Relaxed surfaces of ThLa3Ni4 (P3m1)

Miller indices refer to the conventional cell with roughly a = 4.1 Å, c = 14.1 Å. A slab's termination, or an adsorbate's site, needn't be the most stable one. Unless it was free, the lattice is the bulk crystal's, which may come from another functional.

A (0001) slab (3 La, 4 Ni and 1 Th atoms, net moment 0.5 μB), relaxed in r2SCAN with the first 2 atoms held:
8
Lattice="4.0938 0 0 -2.0469 3.5453 0 0 0 26.1137" pbc="T T F"
La 2.047 1.182 11.521
Th 0 2.364 14.752
La 2.047 1.182 7.869
Ni 0 0 9.583
Ni 0 2.364 9.584
Ni 0 0 16.418
Ni 2.047 1.182 16.407
La 0 2.364 18.237
